Relaxed point defects in YSc3O6 (Ia-3)

Each is one defect in a periodic cell, named by the atoms that it adds and removes. Nearby atoms may have rearranged, and its site needn't be the most stable one. Unless it was free, the lattice is the bulk crystal's, which may come from another functional.

One interstitial Fe atom (FeO48Sc24Y8, net moment 2 μB), relaxed in r2SCAN with the lattice free:
81
Lattice="-10.0572 0.0003 -0.0004 0.0003 -10.0572 0.0004 0.0003 -0.0003 10.0572" pbc="T T T"
Sc -2.509 -7.859 0.001
Sc -7.532 -2.215 0.002
Sc -7.524 -7.237 0.07
O -6.507 -8.745 1.031
O -3.529 -6.358 1.02
O -8.562 -3.706 1.013
O -1.481 -1.33 1.014
O -1.019 -8.573 1.313
O -9.041 -6.506 1.337
O -3.994 -3.544 1.314
O -6.046 -1.49 1.317
O -3.69 -9.036 1.474
O -6.342 -6.061 1.496
O -1.319 -4.005 1.475
O -8.724 -1.036 1.479
Sc -5.006 -7.55 2.199
Sc -10.054 -2.517 2.194
Sc -7.848 -5.018 2.504
Sc -2.814 -5.027 2.501
Sc -7.223 -0.017 2.499
Sc -2.2 -0.008 2.501
Sc -0.008 -7.542 2.804
Sc -5.017 -2.518 2.809
O -8.729 -9.032 3.506
O -1.323 -6.057 3.529
O -6.347 -3.999 3.524
O -3.695 -1.03 3.527
O -6.03 -8.587 3.665
O -3.995 -6.52 3.69
O -9.025 -3.545 3.685
O -1.02 -1.492 3.689
O -1.484 -8.735 3.983
O -8.564 -6.347 3.972
O -3.533 -3.705 3.988
O -6.509 -1.329 3.989
Sc -7.547 -7.856 4.933
Sc -2.504 -7.234 5.002
Y -10.041 -5.041 5.024
Y -5.025 -5.034 5.018
Sc -7.54 -2.82 5
Sc -2.507 -2.21 5.011
Y -10.048 0.001 5.018
Y -5.024 -0.001 5.02
O -3.512 -8.74 6.044
O -1.479 -3.701 6.04
O -8.576 -1.353 6.024
O -6.481 -6.37 6.056
O -1.036 -6.518 6.331
O -6.05 -3.523 6.336
O -3.988 -1.495 6.341
O -9.009 -8.601 6.354
O -6.359 -9.02 6.475
O -3.671 -6.041 6.489
O -8.734 -3.988 6.501
O -1.318 -1.03 6.503
Sc -4.938 -7.558 7.221
Sc -0.006 -2.52 7.217
Fe -7.535 -7.546 7.53
Sc -2.205 -5.017 7.526
Sc -7.226 -4.949 7.518
Sc -7.845 -0.086 7.541
Sc -2.809 -0.019 7.534
Sc -0.075 -7.535 7.839
Sc -5.008 -2.515 7.842
O -1.342 -9.052 8.571
O -8.712 -6.072 8.584
O -3.695 -4.006 8.556
O -6.336 -1.047 8.558
O -3.977 -8.575 8.729
O -6.061 -6.492 8.706
O -1.025 -3.54 8.719
O -9.021 -1.513 8.723
O -8.59 -8.723 9.004
O -1.502 -6.353 9.016
O -6.495 -3.682 9.036
O -3.534 -1.334 9.019
Y -5.03 -10.052 10.035
Y -10.047 -5.034 10.04
Y -5.023 -5.036 10.042
Sc -2.507 -2.825 10.049
Y -10.046 -0.001 10.041
